Relaxed surfaces of BaPd3Sb (Imma)

Miller indices refer to the conventional cell with roughly a = 5.8 Å, b = 9.6 Å, c = 8.7 Å. A slab's termination, or an adsorbate's site, needn't be the most stable one. Unless it was free, the lattice is the bulk crystal's, which may come from another functional.

A (011) slab with Ba2Sb beyond the crystal's formula (6 Ba, 12 Pd and 5 Sb atoms), relaxed in r2SCAN:
23
Lattice="5.7777 0 0 2.8889 6.4728 0 0 0 31.3847" pbc="T T F"
Ba 5.778 2.008 8.602
Sb 2.889 4.212 9.057
Ba 5.778 6.017 10.856
Pd 1.5 2.872 11.021
Pd 4.277 2.872 11.021
Pd 2.889 5.208 11.625
Sb 5.778 1.266 12.471
Pd 5.778 3.786 13.246
Pd 4.319 6.074 13.906
Pd 7.236 6.074 13.906
Ba 2.889 2.816 14.338
Sb 5.778 4.829 15.692
Ba 5.778 0.369 17.047
Pd 4.319 3.584 17.479
Pd 7.236 3.584 17.479
Pd 5.778 5.871 18.138
Sb 2.889 1.918 18.914
Pd 2.889 4.45 19.76
Pd 1.388 0.313 20.364
Pd 4.389 0.313 20.364
Ba 5.778 3.641 20.529
Sb 2.889 5.446 22.327
Ba 2.889 1.177 22.783

A (011) slab with Ba2Sb2 beyond the crystal's formula (10 Ba, 24 Pd and 10 Sb atoms), relaxed in r2SCAN:
44
Lattice="7.0882 0 0 2.3787 10.5522 0 0 0 31.3847" pbc="T T F"
Ba 1.916 0.768 8.579
Sb 2.488 4.255 9.215
Sb 7.497 9.703 9.174
Ba 3.212 7.664 10.673
Ba 5.633 2.601 10.771
Pd 6.841 7.823 10.981
Pd 5.677 10.402 11.046
Pd 2.061 2.49 11.105
Pd 7.968 5.143 11.073
Pd 8.382 10.056 11.646
Pd 3.549 4.747 11.677
Sb 1.191 0.467 12.522
Sb 5.86 5.852 12.457
Pd 8.191 6.839 13.226
Pd 3.488 1.557 13.258
Pd 6.15 1.16 13.895
Pd 4.973 3.82 13.892
Pd 3.77 6.439 13.882
Pd 2.6 9.054 13.894
Ba 1.377 3.798 14.335
Ba 6.152 9.06 14.32
Sb 4.41 1.968 15.692
Sb 2.055 7.244 15.692
Ba 0.354 0.138 17.05
Ba 5.045 5.428 17.065
Pd 3.846 0.116 17.493
Pd 2.669 2.776 17.489
Pd 1.509 5.434 17.491
Pd 7.428 8.049 17.503
Pd 5.331 2.379 18.127
Pd 3.007 7.649 18.159
Sb 7.628 3.469 18.863
Sb 5.337 8.637 18.928
Pd 2.815 4.433 19.739
Pd 7.649 9.742 19.708
Pd 6.759 1.446 20.28
Pd 5.521 4.086 20.339
Pd 3.23 9.345 20.312
Pd 4.356 6.665 20.403
Ba 3.186 1.335 20.614
Ba 7.985 6.825 20.711
Sb 3.701 4.785 22.21
Sb 8.71 10.233 22.17
Ba 6.903 3.168 22.806

A (011) slab with Ba2Sb2 beyond the crystal's formula (8 Ba, 18 Pd and 8 Sb atoms), relaxed in r2SCAN:
34
Lattice="5.7777 0 0 0 12.9456 0 0 0 28.6828" pbc="T T F"
Sb 0 3.41 7.917
Ba 2.889 5.283 9.363
Pd 1.452 2.251 9.726
Pd 4.326 2.251 9.726
Ba 0 12.259 9.718
Pd 0 4.567 10.301
Sb 0 7.131 11.051
Sb 2.889 0.597 11.218
Pd 2.889 3.143 11.934
Pd 0 9.562 11.895
Pd 1.457 5.473 12.508
Pd 4.321 5.473 12.508
Pd 1.456 11.864 12.555
Pd 4.322 11.864 12.555
Ba 0 2.229 13.034
Ba 2.889 8.581 13.041
Sb 2.889 4.192 14.341
Sb 0 10.665 14.341
Ba 0 6.154 15.648
Ba 2.889 12.749 15.642
Pd 1.456 9.466 16.128
Pd 4.322 9.466 16.128
Pd 1.457 2.911 16.175
Pd 4.321 2.911 16.175
Pd 2.889 5.24 16.748
Pd 0 11.768 16.788
Sb 2.889 7.787 17.465
Sb 0 1.252 17.632
Pd 0 3.816 18.382
Pd 1.452 6.132 18.957
Pd 4.326 6.132 18.957
Ba 0 9.07 18.965
Ba 2.889 3.101 19.32
Sb 0 4.974 20.766

A (011) slab with Sb beyond the crystal's formula (4 Ba, 12 Pd and 5 Sb atoms), relaxed in r2SCAN:
21
Lattice="5.7777 0 0 2.8889 6.4728 0 0 0 28.6828" pbc="T T F"
Sb 5.778 3.427 7.922
Ba 2.889 5.635 9.189
Pd 1.462 2.33 9.747
Pd 4.315 2.33 9.747
Pd 5.778 4.593 10.298
Sb 2.889 0.607 11.141
Pd 2.889 3.153 11.907
Pd 4.326 5.412 12.513
Pd 7.23 5.412 12.513
Ba 5.778 2.163 12.965
Sb 2.889 4.192 14.341
Ba 5.778 6.221 15.718
Pd 1.452 2.972 16.17
Pd 4.326 2.972 16.17
Pd 2.889 5.23 16.776
Sb 5.778 1.304 17.542
Pd 5.778 3.791 18.385
Pd 4.315 6.053 18.936
Pd 7.24 6.053 18.936
Ba 2.889 2.748 19.494
Sb 5.778 4.957 20.761

A (011) slab with Ba2Sb beyond the crystal's formula (6 Ba, 12 Pd and 5 Sb atoms), relaxed in r2SCAN:
23
Lattice="5.7777 0 0 2.8889 6.4728 0 0 0 32.4223" pbc="T T F"
Ba 2.889 5.091 8.617
Sb 2.889 0.565 9.539
Pd 2.889 2.954 10.637
Pd 4.372 5.446 11.207
Pd 7.183 5.446 11.207
Ba 5.778 2.087 11.752
Sb 2.889 4.208 13
Ba 5.778 6.196 14.367
Pd 1.451 2.915 14.779
Pd 4.326 2.915 14.779
Pd 2.889 5.209 15.454
Sb 5.778 1.274 16.211
Pd 5.778 3.812 16.968
Pd 4.34 6.106 17.643
Pd 7.215 6.106 17.643
Ba 2.889 2.825 18.055
Sb 5.778 4.813 19.422
Ba 5.778 0.461 20.671
Pd 4.294 3.574 21.216
Pd 7.261 3.574 21.216
Pd 5.778 6.067 21.785
Sb 2.889 1.982 22.883
Ba 5.778 3.93 23.805

A (011) slab (8 Ba, 24 Pd and 8 Sb atoms), relaxed in r2SCAN:
40
Lattice="7.0882 0 0 2.3787 10.5522 0 0 0 28.6828" pbc="T T F"
Sb 3.147 1.395 7.926
Ba 3.82 4.948 9.322
Ba 8.613 10.08 9.293
Pd 1.525 2.278 9.753
Pd 7.349 4.975 9.798
Pd 6.254 7.416 9.809
Pd 5.071 10.163 9.752
Pd 4.199 1.866 10.29
Pd 1.711 7.086 10.473
Sb 6.472 2.896 11.09
Sb 4.108 8.152 11.099
Pd 1.706 3.995 11.887
Pd 6.491 9.17 11.877
Pd 5.54 0.893 12.507
Pd 4.369 3.523 12.511
Pd 3.231 6.19 12.582
Pd 2.049 8.824 12.577
Ba 1.988 0.877 12.917
Ba 6.664 6.155 13.013
Sb 2.651 4.346 14.341
Sb 7.384 9.623 14.341
Ba 5.726 2.538 15.67
Ba 3.313 7.816 15.766
Pd 2.07 2.503 16.101
Pd 5.631 10.421 16.106
Pd 8.021 5.17 16.172
Pd 6.849 7.8 16.176
Pd 3.595 4.698 16.796
Pd 8.277 10.075 16.806
Sb 1.193 0.54 17.584
Sb 5.917 5.797 17.593
Pd 3.59 1.607 18.21
Pd 8.191 6.827 18.393
Pd 6.135 1.277 18.874
Pd 5.04 3.718 18.885
Pd 3.777 6.415 18.93
Pd 2.609 9.082 18.93
Ba 1.481 3.745 19.361
Ba 6.155 9.165 19.389
Sb 2.154 7.298 20.757
